Relaxed structures from a DFT study of CH2OH adsorbed on Ru(0001) precovered with 1.3 PhEt per nm²

They can include metastable forms and reference structures, such as a clean host or a free molecule. Learned potentials proposed many of the starting structures, and made any amorphous part.

A slab (C17H23ORu100), relaxed in rev-vdW-DF2 with the first 50 atoms held:
141
Lattice="13.5531 0 0 -6.7765 11.7373 0 0 0 25" pbc="T T F"
Ru 0 1.565 6
Ru 2.711 1.565 6
Ru 5.421 1.565 6
Ru 8.132 1.565 6
Ru 10.842 1.565 6
Ru -1.355 3.912 6
Ru 1.355 3.912 6
Ru 4.066 3.912 6
Ru 6.777 3.912 6
Ru 9.487 3.912 6
Ru -2.711 6.26 6
Ru 0 6.26 6
Ru 2.711 6.26 6
Ru 5.421 6.26 6
Ru 8.132 6.26 6
Ru -4.066 8.607 6
Ru -1.355 8.607 6
Ru 1.355 8.607 6
Ru 4.066 8.607 6
Ru 6.776 8.607 6
Ru -5.421 10.955 6
Ru -2.711 10.955 6
Ru 0 10.955 6
Ru 2.711 10.955 6
Ru 5.421 10.955 6
Ru 1.355 0.782 8.138
Ru 4.066 0.782 8.138
Ru 6.777 0.782 8.138
Ru 9.487 0.782 8.138
Ru 12.198 0.782 8.138
Ru 0 3.13 8.138
Ru 2.711 3.13 8.138
Ru 5.421 3.13 8.138
Ru 8.132 3.13 8.138
Ru 10.843 3.13 8.138
Ru -1.355 5.477 8.138
Ru 1.355 5.477 8.138
Ru 4.066 5.477 8.138
Ru 6.777 5.477 8.138
Ru 9.487 5.477 8.138
Ru -2.711 7.825 8.138
Ru 0 7.825 8.138
Ru 2.711 7.825 8.138
Ru 5.421 7.825 8.138
Ru 8.132 7.825 8.138
Ru -4.066 10.172 8.138
Ru -1.355 10.172 8.138
Ru 1.355 10.172 8.138
Ru 4.066 10.172 8.138
Ru 6.777 10.172 8.138
Ru 2.707 6.266 10.244
Ru -5.425 10.955 10.246
Ru -0.008 1.565 10.276
Ru 2.71 1.56 10.286
Ru 5.42 1.562 10.283
Ru 8.131 1.571 10.259
Ru 10.836 1.571 10.279
Ru -1.354 3.914 10.27
Ru 1.354 3.907 10.265
Ru 4.058 3.907 10.291
Ru 6.788 3.909 10.258
Ru 9.491 3.911 10.256
Ru -2.711 6.263 10.284
Ru 0.003 6.264 10.274
Ru 5.416 6.265 10.281
Ru 8.136 6.257 10.279
Ru -4.07 8.611 10.279
Ru -1.358 8.604 10.273
Ru 1.356 8.599 10.277
Ru 4.058 8.604 10.268
Ru 6.78 8.611 10.285
Ru -2.717 10.958 10.281
Ru -0.006 10.951 10.282
Ru 2.707 10.951 10.272
Ru 5.413 10.957 10.279
Ru 6.773 0.734 12.315
Ru 9.492 0.777 12.33
Ru 12.144 0.813 12.348
Ru -0.046 3.142 12.325
Ru 2.703 3.116 12.337
Ru 10.85 3.131 12.335
Ru -1.381 5.462 12.332
Ru 6.808 5.506 12.31
Ru 9.503 5.487 12.332
Ru -2.683 7.784 12.334
Ru -0.042 7.845 12.344
Ru 5.433 7.818 12.344
Ru -1.316 10.163 12.331
Ru 1.351 10.206 12.332
Ru 4.034 10.209 12.328
Ru 1.346 0.813 12.366
Ru 4.104 0.794 12.358
Ru 5.445 3.113 12.351
Ru 8.109 3.124 12.407
Ru 1.33 5.461 12.366
Ru 4.086 5.468 12.355
Ru 8.131 7.768 12.352
Ru 2.7 7.874 12.44
Ru -4.022 10.146 12.413
Ru 6.742 10.16 12.367
C 7.484 3.227 14.431
C 4.027 7.02 14.4
C -5.311 9.47 14.435
C -4.103 11.614 14.434
C 1.425 0.609 14.507
O 6.017 3.003 14.54
C 2.743 4.901 14.467
C 1.508 5.643 14.505
C 4.014 5.574 14.495
C 1.572 7.094 14.474
C 6.97 10.164 14.506
C -6.584 11.604 14.473
H 5.875 2.029 14.59
C 2.82 7.812 14.587
C -4.05 10.171 14.555
H 3.587 0.423 14.719
H 4.976 7.51 14.684
H 8.244 8.405 14.72
H 1.153 10.141 14.703
H 12.825 0.387 14.769
H 2.723 3.843 14.765
H 0.653 7.625 14.761
H 1.424 1.608 14.949
H 7.64 4.227 14.863
H 4.88 5.051 14.904
H 0.621 5.176 14.942
H 3.687 9.756 14.882
H 7.997 2.473 15.049
H -2.83 8.462 15.003
H 6.119 9.649 14.958
H -1.951 9.997 14.966
C -2.901 9.529 15.296
C 2.954 9.094 15.394
C 1.672 9.872 15.648
H 1.891 10.818 16.164
H 0.957 9.302 16.262
H 3.41 8.828 16.369
C -3.047 9.651 16.818
H -3.085 10.707 17.128
H -3.97 9.163 17.166
H -2.198 9.176 17.331

A slab (C17H23ORu100), relaxed in rev-vdW-DF2 with the first 50 atoms held:
141
Lattice="13.5531 0 0 -6.7765 11.7373 0 0 0 25" pbc="T T F"
Ru 0 1.565 6
Ru 2.711 1.565 6
Ru 5.421 1.565 6
Ru 8.132 1.565 6
Ru 10.842 1.565 6
Ru -1.355 3.912 6
Ru 1.355 3.912 6
Ru 4.066 3.912 6
Ru 6.777 3.912 6
Ru 9.487 3.912 6
Ru -2.711 6.26 6
Ru 0 6.26 6
Ru 2.711 6.26 6
Ru 5.421 6.26 6
Ru 8.132 6.26 6
Ru -4.066 8.607 6
Ru -1.355 8.607 6
Ru 1.355 8.607 6
Ru 4.066 8.607 6
Ru 6.776 8.607 6
Ru -5.421 10.955 6
Ru -2.711 10.955 6
Ru 0 10.955 6
Ru 2.711 10.955 6
Ru 5.421 10.955 6
Ru 1.355 0.782 8.138
Ru 4.066 0.782 8.138
Ru 6.777 0.782 8.138
Ru 9.487 0.782 8.138
Ru 12.198 0.782 8.138
Ru 0 3.13 8.138
Ru 2.711 3.13 8.138
Ru 5.421 3.13 8.138
Ru 8.132 3.13 8.138
Ru 10.843 3.13 8.138
Ru -1.355 5.477 8.138
Ru 1.355 5.477 8.138
Ru 4.066 5.477 8.138
Ru 6.777 5.477 8.138
Ru 9.487 5.477 8.138
Ru -2.711 7.825 8.138
Ru 0 7.825 8.138
Ru 2.711 7.825 8.138
Ru 5.421 7.825 8.138
Ru 8.132 7.825 8.138
Ru -4.066 10.172 8.138
Ru -1.355 10.172 8.138
Ru 1.355 10.172 8.138
Ru 4.066 10.172 8.138
Ru 6.777 10.172 8.138
Ru 6.773 8.607 10.242
Ru -0.002 10.959 10.246
Ru 0.002 1.567 10.267
Ru 2.709 1.568 10.285
Ru 5.419 1.564 10.279
Ru 8.131 1.56 10.281
Ru 10.841 1.563 10.285
Ru -1.351 3.909 10.252
Ru 1.352 3.912 10.269
Ru 4.064 3.915 10.282
Ru 6.772 3.913 10.273
Ru 9.487 3.909 10.28
Ru -2.7 6.248 10.258
Ru 0.001 6.252 10.274
Ru 2.713 6.26 10.267
Ru 5.427 6.263 10.278
Ru 8.124 6.261 10.283
Ru -4.064 8.613 10.278
Ru -1.349 8.604 10.275
Ru 1.352 8.604 10.279
Ru 4.068 8.609 10.265
Ru 5.42 10.95 10.277
Ru -5.415 10.954 10.277
Ru -2.708 10.959 10.29
Ru 2.708 10.959 10.286
Ru 1.361 0.824 12.329
Ru 12.193 0.817 12.327
Ru -0.005 3.14 12.338
Ru 2.709 3.133 12.342
Ru 10.842 3.105 12.327
Ru 5.401 3.172 12.333
Ru 8.137 3.161 12.326
Ru 6.763 5.431 12.346
Ru 9.482 5.446 12.346
Ru 1.359 5.474 12.335
Ru 4.028 5.455 12.33
Ru -2.704 7.785 12.342
Ru 0.041 7.793 12.33
Ru 2.699 7.788 12.319
Ru -4.068 10.201 12.339
Ru 4.067 10.184 12.342
Ru 4.019 0.812 12.358
Ru 6.778 0.835 12.412
Ru 9.539 0.81 12.355
Ru -1.365 5.496 12.401
Ru 5.378 7.801 12.412
Ru 8.137 7.825 12.351
Ru -1.377 10.157 12.365
Ru 1.38 10.156 12.366
Ru 6.782 10.213 12.377
C -2.193 6.312 14.181
H -2.494 7.42 14.289
C 5.52 0.047 14.422
C 7.983 0.044 14.442
C 6.688 7.213 14.435
C 5.408 9.318 14.426
O 10.104 5.616 14.545
C 5.403 7.87 14.549
C 7.938 7.944 14.489
C 7.886 9.389 14.471
C -0.028 9.627 14.478
C 6.633 10.086 14.523
C -1.28 10.336 14.506
C 1.227 10.334 14.509
C 6.752 0.798 14.553
H 4.592 0.575 14.701
H 8.909 0.569 14.727
H 10.336 4.665 14.652
H 6.726 6.149 14.725
H 4.481 9.841 14.716
H -0.023 8.571 14.78
H -4.766 9.941 14.772
H 8.795 7.448 14.947
H -2.156 9.852 14.946
H 6.592 11.098 14.932
H 5.865 2.707 14.973
H 7.633 2.704 14.998
H 4.249 6.123 15.022
H -1.458 6.193 14.996
H 3.312 7.615 14.97
H 2.092 9.842 14.961
C 6.744 2.114 15.296
C 4.283 7.194 15.303
C 6.719 1.923 16.818
C 4.432 7.339 16.823
H 5.823 1.365 17.131
H 4.436 8.399 17.121
H 7.603 1.362 17.16
H 5.374 6.889 17.17
H 6.712 2.895 17.333
H 3.603 6.84 17.346

A slab (C17H23ORu100), relaxed in rev-vdW-DF2 with the first 50 atoms held:
141
Lattice="13.5531 0 0 -6.7765 11.7373 0 0 0 25" pbc="T T F"
Ru 0 1.565 6
Ru 2.711 1.565 6
Ru 5.421 1.565 6
Ru 8.132 1.565 6
Ru 10.842 1.565 6
Ru -1.355 3.912 6
Ru 1.355 3.912 6
Ru 4.066 3.912 6
Ru 6.777 3.912 6
Ru 9.487 3.912 6
Ru -2.711 6.26 6
Ru 0 6.26 6
Ru 2.711 6.26 6
Ru 5.421 6.26 6
Ru 8.132 6.26 6
Ru -4.066 8.607 6
Ru -1.355 8.607 6
Ru 1.355 8.607 6
Ru 4.066 8.607 6
Ru 6.776 8.607 6
Ru -5.421 10.955 6
Ru -2.711 10.955 6
Ru 0 10.955 6
Ru 2.711 10.955 6
Ru 5.421 10.955 6
Ru 1.355 0.782 8.138
Ru 4.066 0.782 8.138
Ru 6.777 0.782 8.138
Ru 9.487 0.782 8.138
Ru 12.198 0.782 8.138
Ru 0 3.13 8.138
Ru 2.711 3.13 8.138
Ru 5.421 3.13 8.138
Ru 8.132 3.13 8.138
Ru 10.843 3.13 8.138
Ru -1.355 5.477 8.138
Ru 1.355 5.477 8.138
Ru 4.066 5.477 8.138
Ru 6.777 5.477 8.138
Ru 9.487 5.477 8.138
Ru -2.711 7.825 8.138
Ru 0 7.825 8.138
Ru 2.711 7.825 8.138
Ru 5.421 7.825 8.138
Ru 8.132 7.825 8.138
Ru -4.066 10.172 8.138
Ru -1.355 10.172 8.138
Ru 1.355 10.172 8.138
Ru 4.066 10.172 8.138
Ru 6.777 10.172 8.138
Ru 4.065 3.913 10.242
Ru -2.712 6.261 10.245
Ru 0.001 1.562 10.268
Ru 2.714 1.563 10.269
Ru 5.416 1.564 10.27
Ru 8.128 1.567 10.266
Ru 10.841 1.563 10.291
Ru -1.361 3.905 10.278
Ru 1.357 3.913 10.265
Ru 6.777 3.914 10.268
Ru 9.492 3.908 10.269
Ru -0.002 6.266 10.29
Ru 2.712 6.25 10.281
Ru 5.425 6.252 10.278
Ru 8.136 6.263 10.29
Ru -4.064 8.603 10.28
Ru -1.352 8.602 10.275
Ru 1.355 8.611 10.273
Ru 4.066 8.6 10.266
Ru 6.78 8.607 10.282
Ru 0.007 10.95 10.275
Ru 2.702 10.948 10.26
Ru -5.42 10.955 10.284
Ru -2.71 10.954 10.277
Ru 5.425 10.955 10.278
Ru 4.07 0.736 12.339
Ru 1.327 0.765 12.335
Ru 6.765 0.788 12.318
Ru 12.237 0.805 12.337
Ru -0.009 3.092 12.322
Ru 8.137 3.106 12.318
Ru 10.849 3.083 12.349
Ru 1.356 5.492 12.343
Ru 6.781 5.484 12.339
Ru 2.694 7.833 12.318
Ru 5.451 7.852 12.32
Ru -4.075 10.219 12.331
Ru -1.335 10.214 12.328
Ru 4.092 10.15 12.346
Ru 6.798 10.174 12.339
Ru 9.469 0.786 12.371
Ru 2.685 3.111 12.365
Ru 5.447 3.115 12.366
Ru -1.328 5.462 12.36
Ru 4.07 5.529 12.416
Ru 9.465 5.455 12.368
Ru -2.703 7.877 12.415
Ru 0.051 7.864 12.354
Ru 8.092 7.855 12.359
Ru 1.373 10.2 12.43
C 2.275 11.073 14.174
H 9.259 0.464 14.309
C 2.808 4.777 14.429
C 5.267 4.781 14.44
C -3.943 7.094 14.431
C -1.481 7.092 14.434
C 4.039 2.623 14.488
C 2.787 3.328 14.509
C 5.293 3.33 14.508
C -2.713 4.937 14.476
C -1.459 5.644 14.503
C 9.588 5.646 14.508
O 3.538 10.37 14.5
C 4.037 5.532 14.557
C -2.711 7.846 14.555
H 1.882 5.307 14.713
H 6.19 5.312 14.729
H -0.554 7.619 14.717
H 8.683 7.622 14.715
H 4.04 1.565 14.783
H 10.84 3.879 14.77
H 4.197 11.029 14.813
H 1.908 2.835 14.933
H 6.166 2.841 14.946
H -0.59 5.151 14.947
H 8.717 5.154 14.948
H 3.151 7.46 14.902
H 4.918 7.455 14.935
H -3.595 9.753 14.99
H -1.827 9.754 14.985
H 1.544 10.877 14.977
C 4.027 6.873 15.249
C -2.711 9.161 15.297
C 3.995 6.746 16.778
C -2.707 8.967 16.819
H 3.098 6.201 17.11
H 4.877 6.201 17.147
H -3.596 8.407 17.147
H -1.817 8.406 17.143
H 3.985 7.74 17.249
H -2.707 9.937 17.337

A slab (C17H23ORu100), relaxed in rev-vdW-DF2 with the first 50 atoms held:
141
Lattice="13.5531 0 0 -6.7765 11.7373 0 0 0 25" pbc="T T F"
Ru 0 1.565 6
Ru 2.711 1.565 6
Ru 5.421 1.565 6
Ru 8.132 1.565 6
Ru 10.842 1.565 6
Ru -1.355 3.912 6
Ru 1.355 3.912 6
Ru 4.066 3.912 6
Ru 6.777 3.912 6
Ru 9.487 3.912 6
Ru -2.711 6.26 6
Ru 0 6.26 6
Ru 2.711 6.26 6
Ru 5.421 6.26 6
Ru 8.132 6.26 6
Ru -4.066 8.607 6
Ru -1.355 8.607 6
Ru 1.355 8.607 6
Ru 4.066 8.607 6
Ru 6.776 8.607 6
Ru -5.421 10.955 6
Ru -2.711 10.955 6
Ru 0 10.955 6
Ru 2.711 10.955 6
Ru 5.421 10.955 6
Ru 1.355 0.782 8.138
Ru 4.066 0.782 8.138
Ru 6.777 0.782 8.138
Ru 9.487 0.782 8.138
Ru 12.198 0.782 8.138
Ru 0 3.13 8.138
Ru 2.711 3.13 8.138
Ru 5.421 3.13 8.138
Ru 8.132 3.13 8.138
Ru 10.843 3.13 8.138
Ru -1.355 5.477 8.138
Ru 1.355 5.477 8.138
Ru 4.066 5.477 8.138
Ru 6.777 5.477 8.138
Ru 9.487 5.477 8.138
Ru -2.711 7.825 8.138
Ru 0 7.825 8.138
Ru 2.711 7.825 8.138
Ru 5.421 7.825 8.138
Ru 8.132 7.825 8.138
Ru -4.066 10.172 8.138
Ru -1.355 10.172 8.138
Ru 1.355 10.172 8.138
Ru 4.066 10.172 8.138
Ru 6.777 10.172 8.138
Ru 8.132 6.259 10.243
Ru 1.355 8.61 10.246
Ru 0.002 1.566 10.272
Ru 2.714 1.56 10.268
Ru 5.413 1.559 10.282
Ru 8.133 1.567 10.279
Ru 10.842 1.568 10.28
Ru -1.357 3.911 10.266
Ru 1.358 3.913 10.296
Ru 4.068 3.914 10.265
Ru 6.788 3.921 10.279
Ru 9.486 3.916 10.274
Ru -2.707 6.262 10.26
Ru 0.008 6.255 10.282
Ru 2.707 6.255 10.274
Ru 5.421 6.261 10.268
Ru -4.065 8.603 10.276
Ru -1.351 8.611 10.295
Ru 4.061 8.613 10.29
Ru 6.772 8.601 10.276
Ru -5.418 10.957 10.258
Ru -2.707 10.956 10.268
Ru -0.002 10.951 10.276
Ru 2.713 10.951 10.28
Ru 5.418 10.955 10.284
Ru 1.318 0.755 12.317
Ru 6.776 0.819 12.328
Ru 9.497 0.831 12.329
Ru 12.201 0.786 12.346
Ru -0.024 3.136 12.338
Ru 5.434 3.13 12.31
Ru 8.132 3.09 12.347
Ru 10.879 3.108 12.335
Ru -1.345 5.439 12.322
Ru 1.353 5.437 12.349
Ru 4.061 5.459 12.319
Ru -2.708 7.836 12.334
Ru 5.416 7.838 12.341
Ru -4.064 10.198 12.322
Ru 6.767 10.206 12.329
Ru 4.054 0.809 12.421
Ru 2.719 3.124 12.366
Ru 6.744 5.458 12.407
Ru 9.521 5.463 12.37
Ru -0.025 7.809 12.367
Ru 2.733 7.807 12.374
Ru 8.134 7.864 12.369
Ru -1.406 10.193 12.355
Ru 1.362 10.226 12.418
Ru 4.112 10.199 12.355
C 6.828 6.986 14.431
C 0.073 9.405 14.426
C 3.737 1.364 14.453
O 2.915 2.597 14.547
C 8.012 4.826 14.451
C 6.759 5.541 14.548
C 9.293 5.502 14.514
C 9.307 6.942 14.479
C 1.376 7.293 14.488
C 8.085 7.7 14.517
C 0.1 7.959 14.511
C 2.604 8.042 14.515
C 2.533 9.491 14.452
C 1.279 10.2 14.559
H 1.978 2.324 14.672
H 7.999 3.761 14.735
H 5.924 7.551 14.715
H -0.873 9.902 14.702
H 3.441 10.047 14.74
H 1.409 6.237 14.788
H -3.321 7.457 14.774
H 7.119 0.362 14.913
H 10.144 4.969 14.944
H 4.639 5.345 14.871
H -0.757 7.438 14.945
H 8.093 8.71 14.933
H 8.884 0.387 15.025
H 3.221 0.563 15.004
H 4.68 1.614 14.964
H 5.54 3.833 14.977
H 3.487 7.585 14.968
C 5.585 4.904 15.254
C 1.216 11.523 15.286
C 5.653 5.051 16.779
C 1.117 11.349 16.808
H 5.653 6.111 17.076
H 0.215 10.783 17.084
H 6.57 4.59 17.177
H 1.991 10.806 17.198
H 7.849 0.59 17.31
H 4.79 4.562 17.254
